Relaxed structures: amorphous Si0.7Hf0.3O1.71N0.19 on 4H-SiC

The learned potential PET-MAD made the insulator by melting and quenching. DFT then relaxed each cell, the stacks only partly.

A periodic stack with two interfaces, and hydrogen caps where the channel is cut (C120H24Hf11N8O72Si145), relaxed in r2SCAN:
380
Lattice="9.2284 5.328 0 -9.2284 5.328 0 0 0 44.8025" pbc="T T T"
Si -0.014 5.292 0.034
Si 0.021 0.024 0.056
Si 6.176 5.286 0.054
Si -3.012 5.357 0.057
Si -4.59 2.649 0.297
C 3.084 7.071 0.544
C 0.004 1.8 0.594
C -7.666 4.445 0.613
C -4.58 4.437 0.62
C 1.533 4.42 0.643
C 4.602 4.422 0.561
C -6.122 7.07 0.59
C -3.021 7.126 0.62
C 0.047 7.08 0.596
C 6.16 7.065 0.641
C -1.534 4.413 0.695
C -1.513 9.763 0.683
Si 0.001 1.788 2.495
Si -7.691 4.444 2.501
Si -4.608 4.445 2.543
Si -1.531 4.434 2.534
Si 1.536 4.434 2.513
Si 4.609 4.431 2.487
Si -6.15 7.094 2.491
Si -3.057 7.114 2.5
Si 0.002 7.104 2.488
Si 3.071 7.09 2.519
Si -1.535 9.758 2.528
Si 6.16 7.096 2.552
C -1.538 0.888 3.142
C 1.538 0.888 3.142
C -6.152 3.552 3.142
C -3.076 3.552 3.142
C 0 3.552 3.142
C 3.076 3.552 3.142
C 6.152 3.552 3.142
C -4.614 6.216 3.142
C -1.538 6.216 3.142
C 1.538 6.216 3.142
C 4.614 6.216 3.142
C 0 8.88 3.142
Si -1.538 0.888 5.036
Si 1.538 0.888 5.036
Si -6.152 3.552 5.036
Si -3.076 3.552 5.036
Si 0 3.552 5.036
Si 3.076 3.552 5.036
Si 6.152 3.552 5.036
Si -4.614 6.216 5.036
Si -1.538 6.216 5.036
Si 1.538 6.216 5.036
Si 4.614 6.216 5.036
Si 0 8.88 5.036
C -3.076 1.776 5.666
C 0 1.776 5.666
C 3.076 1.776 5.666
C -7.69 4.44 5.666
C -4.614 4.44 5.666
C -1.538 4.44 5.666
C 1.538 4.44 5.666
C 4.614 4.44 5.666
C 7.69 4.44 5.666
C -3.076 7.104 5.666
C 0 7.104 5.666
C 3.076 7.104 5.666
Si -3.076 1.776 7.554
Si 0 1.776 7.554
Si 3.076 1.776 7.554
Si -7.69 4.44 7.554
Si -4.614 4.44 7.554
Si -1.538 4.44 7.554
Si 1.538 4.44 7.554
Si 4.614 4.44 7.554
Si 7.69 4.44 7.554
Si -3.076 7.104 7.554
Si 0 7.104 7.554
Si 3.076 7.104 7.554
C 0 0 8.178
C -4.614 2.664 8.178
C -1.538 2.664 8.178
C 1.538 2.664 8.178
C 4.614 2.664 8.178
C -6.152 5.328 8.178
C -3.076 5.328 8.178
C 0 5.328 8.178
C 3.076 5.328 8.178
C 6.152 5.328 8.178
C -1.538 7.992 8.178
C 1.538 7.992 8.178
Si 0 0 10.071
Si -4.614 2.664 10.071
Si -1.538 2.664 10.071
Si 1.538 2.664 10.071
Si 4.614 2.664 10.071
Si -6.152 5.328 10.071
Si -3.076 5.328 10.071
Si 0 5.328 10.071
Si 3.076 5.328 10.071
Si 6.152 5.328 10.071
Si -1.538 7.992 10.071
Si 1.538 7.992 10.071
C -3.076 1.776 10.702
C 0 1.776 10.702
C 3.076 1.776 10.702
C -7.69 4.44 10.702
C -4.614 4.44 10.702
C -1.538 4.44 10.702
C 1.538 4.44 10.702
C 4.614 4.44 10.702
C 7.69 4.44 10.702
C -3.076 7.104 10.702
C 0 7.104 10.702
C 3.076 7.104 10.702
H -3.076 1.776 11.772
H 0 1.776 11.772
H 3.076 1.776 11.772
H -7.69 4.44 11.772
H -4.614 4.44 11.772
H -1.538 4.44 11.772
H 1.538 4.44 11.772
H 4.614 4.44 11.772
H 7.69 4.44 11.772
H -3.076 7.104 11.772
H 0 7.104 11.772
H 3.076 7.104 11.772
H -3.076 1.776 15.632
H 0 1.776 15.632
H 3.076 1.776 15.632
H -7.69 4.44 15.632
H -4.614 4.44 15.632
H -1.538 4.44 15.632
H 1.538 4.44 15.632
H 4.614 4.44 15.632
H 7.69 4.44 15.632
H -3.076 7.104 15.632
H 0 7.104 15.632
H 3.076 7.104 15.632
C -3.076 1.776 16.702
C 0 1.776 16.702
C 3.076 1.776 16.702
C -7.69 4.44 16.702
C -4.614 4.44 16.702
C -1.538 4.44 16.702
C 1.538 4.44 16.702
C 4.614 4.44 16.702
C 7.69 4.44 16.702
C -3.076 7.104 16.702
C 0 7.104 16.702
C 3.076 7.104 16.702
Si 0 0 17.333
Si -4.614 2.664 17.333
Si -1.538 2.664 17.333
Si 1.538 2.664 17.333
Si 4.614 2.664 17.333
Si -6.152 5.328 17.333
Si -3.076 5.328 17.333
Si 0 5.328 17.333
Si 3.076 5.328 17.333
Si 6.152 5.328 17.333
Si -1.538 7.992 17.333
Si 1.538 7.992 17.333
C 0 0 19.227
C -4.614 2.664 19.227
C -1.538 2.664 19.227
C 1.538 2.664 19.227
C 4.614 2.664 19.227
C -6.152 5.328 19.227
C -3.076 5.328 19.227
C 0 5.328 19.227
C 3.076 5.328 19.227
C 6.152 5.328 19.227
C -1.538 7.992 19.227
C 1.538 7.992 19.227
Si -3.076 1.776 19.85
Si 0 1.776 19.85
Si 3.076 1.776 19.85
Si -7.69 4.44 19.85
Si -4.614 4.44 19.85
Si -1.538 4.44 19.85
Si 1.538 4.44 19.85
Si 4.614 4.44 19.85
Si 7.69 4.44 19.85
Si -3.076 7.104 19.85
Si 0 7.104 19.85
Si 3.076 7.104 19.85
C -3.076 1.776 21.738
C 0 1.776 21.738
C 3.076 1.776 21.738
C -7.69 4.44 21.738
C -4.614 4.44 21.738
C -1.538 4.44 21.738
C 1.538 4.44 21.738
C 4.614 4.44 21.738
C 7.69 4.44 21.738
C -3.076 7.104 21.738
C 0 7.104 21.738
C 3.076 7.104 21.738
Si -1.538 0.888 22.369
Si 1.538 0.888 22.369
Si -6.152 3.552 22.369
Si -3.076 3.552 22.369
Si 0 3.552 22.369
Si 3.076 3.552 22.369
Si 6.152 3.552 22.369
Si -4.614 6.216 22.369
Si -1.538 6.216 22.369
Si 1.538 6.216 22.369
Si 4.614 6.216 22.369
Si 0 8.88 22.369
C -1.538 0.888 24.262
C 1.538 0.888 24.262
C -6.152 3.552 24.262
C -3.076 3.552 24.262
C 0 3.552 24.262
C 3.076 3.552 24.262
C 6.152 3.552 24.262
C -4.614 6.216 24.262
C -1.538 6.216 24.262
C 1.538 6.216 24.262
C 4.614 6.216 24.262
C 0 8.88 24.262
Si -0.003 1.773 24.846
Si 3.08 1.78 24.893
Si -7.69 4.439 24.871
Si -4.627 4.442 24.909
Si -1.543 4.446 24.888
Si 1.539 4.442 24.893
Si 4.612 4.433 24.925
Si 7.678 4.44 24.913
Si -3.081 7.102 24.934
Si -0.004 7.106 24.857
Si 3.084 7.104 24.9
Si 6.147 7.106 24.895
C -0.013 1.77 26.682
C -0.015 7.117 26.697
C 1.522 9.766 26.737
C -3.091 1.803 26.777
C 3.066 1.798 26.775
C 4.599 4.429 26.825
C 7.645 4.448 26.838
C -4.668 4.457 26.83
C -1.559 4.456 26.778
C 1.523 4.455 26.797
C 3.084 7.112 26.802
C -3.097 7.095 26.889
Si -1.52 2.661 27.325
Si 1.499 2.671 27.318
Si 9.205 5.33 27.325
Si -0.019 5.356 27.349
Si 1.524 7.996 27.326
Si -4.618 2.678 27.432
Si -6.227 5.367 27.413
Si -1.529 7.989 27.422
Si 4.577 2.664 27.519
Si -3.11 5.293 27.459
Si 3.07 5.333 27.453
Si 6.102 5.375 27.486
O 0.132 0.112 28.947
O -1.362 2.671 28.929
O 1.387 2.501 28.959
O 0 5.572 28.987
O 1.377 7.905 28.958
O -4.563 2.745 29.137
O -3.221 5.045 29.093
O 3.106 5.397 29.071
O -6.507 5.539 29.058
O 5.932 5.574 29.077
O -1.268 7.867 29.053
O -4.747 7.899 29.156
Si 1.37 0.96 29.605
Si 0.094 7.113 29.571
Si -3.859 3.92 30.087
Hf 4.452 5.811 30.467
Hf -0.659 2.743 30.713
Si 4.4 2.733 30.8
O -2.676 3.271 31.023
O 0.813 1.336 31.051
O -4.992 4.465 31.113
O 0.31 7.067 31.142
O 5.125 4.127 31.171
O 2.904 2.882 31.419
O -4.121 6.792 31.532
O -0.097 4.471 31.705
O 2.742 5.688 31.858
O -1.415 1.43 32.16
O 4.737 7.047 32.151
Si -0.207 6.086 32.315
Si -4.571 5.46 32.373
O -1.686 6.733 32.62
Hf 1.97 4.046 32.734
O -1.531 9.37 32.964
Hf -3.048 2.628 33.113
O -3.424 4.582 33.13
Si 8.275 5.542 33.21
Si -2.208 7.998 33.525
O 2.273 8.645 33.5
O -8.622 5.425 33.58
N -5.764 5.853 33.559
Hf 3.082 6.839 33.592
N 0.838 5.961 33.651
O -3.81 8.229 33.857
Si -7.134 4.853 33.988
O 3.424 4.578 34.118
O 0.694 3.482 34.279
O 7.278 6.212 34.345
O 4.831 7.644 34.56
Si 0.201 4.903 34.888
Si 4.497 3.692 34.996
O -1.719 7.542 35.001
O -1.417 4.956 35.23
Si -5.403 6.183 35.276
O 5.483 4.778 35.742
N -6.77 5.123 35.673
O -3.841 5.795 35.682
Si -2.262 6.229 35.846
O 3.006 6.671 35.836
Si 6.905 5.65 35.878
N 3.63 2.47 35.954
O 8.098 4.683 36.295
O 0.794 5.427 36.292
O -2.569 1.724 36.602
Hf 4.719 7.541 36.648
O 1.077 8.132 36.701
Si 1.745 6.569 36.856
Si -7.107 4.146 37.025
O -1.892 6.834 37.303
O -5.669 3.596 37.509
Si 2.83 2.571 37.593
O 1.269 2.989 37.742
Hf -0.973 8.556 37.66
O 4.676 6.301 38.123
O -8.097 4.764 38.181
O 3.71 3.706 38.368
O -6.242 6.457 38.423
N 2.038 6.322 38.487
O 6.936 4.243 38.696
O -0.308 5.217 39.077
Hf 0.031 3.234 39.365
Hf 3.648 5.346 39.356
Si -7.407 5.712 39.389
O -0.103 7.898 39.449
O -1.774 2.345 39.521
Si 0.66 6.397 39.492
O 0.848 1.479 39.988
Si 6.53 4.469 40.21
O 5.499 5.706 40.551
N -7.024 4.569 40.662
O -3.29 8.393 40.801
O 1.083 4.056 40.953
O -1.872 4.364 41.039
O 1.343 6.675 40.968
Hf -2.846 2.547 41.097
O 7.928 4.735 41.071
O -4.882 6.26 41.102
O 3.475 3.517 41.203
O -4.574 3.553 41.413
Hf 0.756 8.488 41.44
Si -5.585 4.835 41.557
Si -4.562 7.768 41.556
Si 2.142 3.891 42.115
Si -1.608 4.502 42.592
Si 7.779 4.568 42.69
N -1.173 8.288 43.032
N -1.855 2.848 43.059
O -5.963 5.14 43.145
O 2.767 5.105 43.093
O 1.689 8.13 43.14
O 1.695 2.724 43.166
O -0.212 5.139 43.207
O 6.399 5.292 43.217
O -2.828 5.404 43.249
O 9.101 5.399 43.219
O -4.46 7.88 43.168
Si -1.573 2.666 44.728
Si -6.123 5.293 44.74
Si 3.027 5.26 44.713
Si -1.437 8.004 44.696
Si 1.55 8.013 44.735
Si 1.568 2.654 44.793
Si -4.564 7.949 44.776

A periodic stack with two interfaces, and hydrogen caps where the channel is cut (C120H24Hf11N8O72Si145), relaxed in r2SCAN:
380
Lattice="9.2284 5.328 0 -9.2284 5.328 0 0 0 45.5694" pbc="T T T"
Si -0.022 5.344 0.024
Si 6.158 5.339 -0.003
Si 3.087 5.368 0.04
Si 1.557 8 0.013
Si 4.599 7.998 0.035
Si -1.548 2.691 0.05
Si 4.63 2.691 0.076
Si -3.054 5.337 0.111
C -7.653 4.479 0.525
C -3.081 1.789 0.619
C 0.002 1.786 0.586
C 3.062 1.808 0.615
C -4.607 4.452 0.632
C 1.538 4.458 0.587
C 4.616 4.464 0.636
C 7.7 4.466 0.647
C 0.002 7.126 0.6
C -1.526 4.452 0.725
C -3.061 7.123 0.652
C 3.075 7.123 0.709
Si -3.077 1.776 2.51
Si 0.001 1.773 2.491
Si 3.067 1.778 2.504
Si -7.681 4.45 2.469
Si -4.618 4.439 2.516
Si 1.537 4.441 2.499
Si 4.616 4.445 2.517
Si 7.693 4.445 2.506
Si -3.068 7.109 2.523
Si -0.001 7.108 2.498
Si 3.075 7.106 2.543
Si -1.535 4.441 2.556
C -1.538 0.888 3.142
C 1.538 0.888 3.142
C -6.152 3.552 3.142
C -3.076 3.552 3.142
C 0 3.552 3.142
C 3.076 3.552 3.142
C 6.152 3.552 3.142
C -4.614 6.216 3.142
C -1.538 6.216 3.142
C 1.538 6.216 3.142
C 4.614 6.216 3.142
C 0 8.88 3.142
Si -1.538 0.888 5.036
Si 1.538 0.888 5.036
Si -6.152 3.552 5.036
Si -3.076 3.552 5.036
Si 0 3.552 5.036
Si 3.076 3.552 5.036
Si 6.152 3.552 5.036
Si -4.614 6.216 5.036
Si -1.538 6.216 5.036
Si 1.538 6.216 5.036
Si 4.614 6.216 5.036
Si 0 8.88 5.036
C -3.076 1.776 5.666
C 0 1.776 5.666
C 3.076 1.776 5.666
C -7.69 4.44 5.666
C -4.614 4.44 5.666
C -1.538 4.44 5.666
C 1.538 4.44 5.666
C 4.614 4.44 5.666
C 7.69 4.44 5.666
C -3.076 7.104 5.666
C 0 7.104 5.666
C 3.076 7.104 5.666
Si -3.076 1.776 7.554
Si 0 1.776 7.554
Si 3.076 1.776 7.554
Si -7.69 4.44 7.554
Si -4.614 4.44 7.554
Si -1.538 4.44 7.554
Si 1.538 4.44 7.554
Si 4.614 4.44 7.554
Si 7.69 4.44 7.554
Si -3.076 7.104 7.554
Si 0 7.104 7.554
Si 3.076 7.104 7.554
C 0 0 8.178
C -4.614 2.664 8.178
C -1.538 2.664 8.178
C 1.538 2.664 8.178
C 4.614 2.664 8.178
C -6.152 5.328 8.178
C -3.076 5.328 8.178
C 0 5.328 8.178
C 3.076 5.328 8.178
C 6.152 5.328 8.178
C -1.538 7.992 8.178
C 1.538 7.992 8.178
Si 0 0 10.071
Si -4.614 2.664 10.071
Si -1.538 2.664 10.071
Si 1.538 2.664 10.071
Si 4.614 2.664 10.071
Si -6.152 5.328 10.071
Si -3.076 5.328 10.071
Si 0 5.328 10.071
Si 3.076 5.328 10.071
Si 6.152 5.328 10.071
Si -1.538 7.992 10.071
Si 1.538 7.992 10.071
C -3.076 1.776 10.702
C 0 1.776 10.702
C 3.076 1.776 10.702
C -7.69 4.44 10.702
C -4.614 4.44 10.702
C -1.538 4.44 10.702
C 1.538 4.44 10.702
C 4.614 4.44 10.702
C 7.69 4.44 10.702
C -3.076 7.104 10.702
C 0 7.104 10.702
C 3.076 7.104 10.702
H -3.076 1.776 11.772
H 0 1.776 11.772
H 3.076 1.776 11.772
H -7.69 4.44 11.772
H -4.614 4.44 11.772
H -1.538 4.44 11.772
H 1.538 4.44 11.772
H 4.614 4.44 11.772
H 7.69 4.44 11.772
H -3.076 7.104 11.772
H 0 7.104 11.772
H 3.076 7.104 11.772
H -3.076 1.776 15.632
H 0 1.776 15.632
H 3.076 1.776 15.632
H -7.69 4.44 15.632
H -4.614 4.44 15.632
H -1.538 4.44 15.632
H 1.538 4.44 15.632
H 4.614 4.44 15.632
H 7.69 4.44 15.632
H -3.076 7.104 15.632
H 0 7.104 15.632
H 3.076 7.104 15.632
C -3.076 1.776 16.702
C 0 1.776 16.702
C 3.076 1.776 16.702
C -7.69 4.44 16.702
C -4.614 4.44 16.702
C -1.538 4.44 16.702
C 1.538 4.44 16.702
C 4.614 4.44 16.702
C 7.69 4.44 16.702
C -3.076 7.104 16.702
C 0 7.104 16.702
C 3.076 7.104 16.702
Si 0 0 17.333
Si -4.614 2.664 17.333
Si -1.538 2.664 17.333
Si 1.538 2.664 17.333
Si 4.614 2.664 17.333
Si -6.152 5.328 17.333
Si -3.076 5.328 17.333
Si 0 5.328 17.333
Si 3.076 5.328 17.333
Si 6.152 5.328 17.333
Si -1.538 7.992 17.333
Si 1.538 7.992 17.333
C 0 0 19.227
C -4.614 2.664 19.227
C -1.538 2.664 19.227
C 1.538 2.664 19.227
C 4.614 2.664 19.227
C -6.152 5.328 19.227
C -3.076 5.328 19.227
C 0 5.328 19.227
C 3.076 5.328 19.227
C 6.152 5.328 19.227
C -1.538 7.992 19.227
C 1.538 7.992 19.227
Si -3.076 1.776 19.85
Si 0 1.776 19.85
Si 3.076 1.776 19.85
Si -7.69 4.44 19.85
Si -4.614 4.44 19.85
Si -1.538 4.44 19.85
Si 1.538 4.44 19.85
Si 4.614 4.44 19.85
Si 7.69 4.44 19.85
Si -3.076 7.104 19.85
Si 0 7.104 19.85
Si 3.076 7.104 19.85
C -3.076 1.776 21.738
C 0 1.776 21.738
C 3.076 1.776 21.738
C -7.69 4.44 21.738
C -4.614 4.44 21.738
C -1.538 4.44 21.738
C 1.538 4.44 21.738
C 4.614 4.44 21.738
C 7.69 4.44 21.738
C -3.076 7.104 21.738
C 0 7.104 21.738
C 3.076 7.104 21.738
Si -1.538 0.888 22.369
Si 1.538 0.888 22.369
Si -6.152 3.552 22.369
Si -3.076 3.552 22.369
Si 0 3.552 22.369
Si 3.076 3.552 22.369
Si 6.152 3.552 22.369
Si -4.614 6.216 22.369
Si -1.538 6.216 22.369
Si 1.538 6.216 22.369
Si 4.614 6.216 22.369
Si 0 8.88 22.369
C -1.538 0.888 24.262
C 1.538 0.888 24.262
C -6.152 3.552 24.262
C -3.076 3.552 24.262
C 0 3.552 24.262
C 3.076 3.552 24.262
C 6.152 3.552 24.262
C -4.614 6.216 24.262
C -1.538 6.216 24.262
C 1.538 6.216 24.262
C 4.614 6.216 24.262
C 0 8.88 24.262
Si -1.548 4.438 24.837
Si 7.688 4.44 24.839
Si 0.001 1.79 24.861
Si 3.069 1.775 24.911
Si -4.62 4.439 24.914
Si 1.54 4.427 24.899
Si 4.605 4.424 24.925
Si -3.075 7.098 24.868
Si 0.016 7.099 24.884
Si 3.078 7.09 24.936
Si 6.153 7.1 24.869
Si 1.537 9.762 24.862
C -0.005 1.802 26.723
C -1.576 4.429 26.684
C 6.162 7.084 26.73
C -1.548 9.751 26.69
C 1.511 9.752 26.729
C 1.525 4.4 26.781
C -6.168 7.08 26.839
C -3.057 7.079 26.756
C 0.034 7.081 26.79
C -4.636 4.433 26.902
C 4.596 4.376 26.863
C 3.084 7.065 26.877
Si 9.18 5.347 27.242
Si -1.542 2.674 27.311
Si -0.027 5.27 27.31
Si 6.158 5.298 27.34
Si -1.508 7.993 27.281
Si -6.232 5.303 27.403
Si -3.043 5.319 27.357
Si 1.556 8.004 27.444
Si 1.51 2.651 27.5
Si 3.029 5.25 27.538
Si -4.591 7.896 27.456
Si 4.656 7.932 27.469
O -0.059 0.201 28.857
O -0.242 4.999 28.885
O 6.275 5.362 28.939
O -1.476 8.047 28.882
O -1.597 2.879 28.982
O -4.323 2.549 29.065
O 2.833 5.011 29.123
O -6.64 5.285 29.12
O -2.802 5.368 29.139
O -4.466 7.457 29.069
O 1.622 8.248 29.078
N 1.451 2.474 29.256
Si 1.164 0.888 29.701
Si -1.459 4.374 29.914
Si -3.739 6.492 30.149
Hf 6.184 6.832 30.208
Si 2.101 9.283 30.254
Si -1.399 8.177 30.45
Hf 1.958 4.053 30.748
O -2.603 7.246 31.015
O 0.016 7.689 31.049
O -1.599 9.653 31.005
O -0.497 5.096 31.1
N -8.16 5.159 31.068
O -4.578 5.576 31.106
N -2.362 3.485 31.249
O 3.233 8.746 31.181
O 4.745 6.285 31.351
O -1.231 1.25 31.649
O 3.574 3.471 31.648
Si 8.753 5.117 31.912
N 1.944 5.952 31.851
Si 0.298 6.299 31.898
Si -1.062 2.809 32.301
N 0.633 3.077 32.286
Hf -4.275 3.946 32.273
Si 3.498 6.396 32.394
Si 4.018 3.559 33.229
O -0.589 6.515 33.221
O 3.941 7.675 33.317
O -0.674 9.734 33.353
O -3.692 8.478 33.53
O 3.822 5.203 33.574
O -3.611 5.052 33.723
O -1.77 2.759 33.761
Si 1.204 2.612 33.882
O 2.821 2.821 34.043
Hf -1.724 7.923 33.951
O 0.746 1.09 34.149
O 0.359 3.531 34.985
Si -1.19 3.108 35.283
Si -3.317 5.337 35.304
O -0.418 8.284 35.349
Hf 4.019 6.443 35.365
O 5.913 6.244 35.477
O -2.589 6.82 35.533
Hf 0.108 10.299 35.486
O -2.205 4.255 35.832
O 3.55 8.229 35.933
O -4.736 5.362 36.023
O -1.155 1.815 36.278
O -7.387 4.827 36.318
Si -5.87 4.33 36.632
O 3.444 5.279 36.735
N 7.755 4.658 36.82
Si 6.831 6.091 36.846
Hf -1.712 7.982 37.16
O -0.203 7.181 38.056
O -5.503 4.207 38.158
N 5.891 6.145 38.213
O -2.942 8.328 38.648
Hf 3.983 5.48 38.686
O -0.535 0.709 39.101
O 3.011 7.054 39.225
O 0.866 5.033 39.316
O 3.029 3.635 39.374
O -5.14 6.406 39.501
Si -0.019 6.397 39.468
Si -5.207 4.812 39.622
Hf 7.002 4.957 39.614
O -1.486 3.079 39.694
O -1.527 5.825 39.779
O -3.742 4.29 40.111
Si 1.646 3.909 40.181
Si -0.622 1.802 40.295
Si -2.156 4.404 40.336
O 5.026 4.761 40.288
Hf -4.242 7.968 40.382
O -6.407 4.079 40.493
O 0.763 7.458 40.453
Si 2.384 7.824 40.489
N 0.8 2.522 40.899
O -2.21 8.875 41.128
O 7.689 6.163 41.316
O 2.005 4.424 41.718
O 3.054 7.163 41.796
O -1.7 4.404 41.869
O -3.807 6.67 41.885
O 3.18 2.161 42.005
Si 1.753 2.908 42.311
Hf 7.574 4.533 42.825
Si -4.949 6.77 43.007
Si -1.625 4.467 43.434
Si 3.081 7.11 43.378
O 1.429 2.713 43.868
O 6.178 5.304 43.938
O 9.134 5.298 43.865
O -5.734 5.609 43.87
O -1.531 8.186 43.928
O -1.602 2.933 43.997
O -2.924 5.244 44.046
O -0.27 5.215 43.967
O 3.106 5.59 43.982
O 1.742 7.859 43.957
O 4.389 7.902 43.975
O -4.57 7.973 44.027
Si -0.004 0.009 45.488
Si 1.518 2.688 45.525
Si -6.075 5.387 45.496
Si -1.534 8.035 45.537
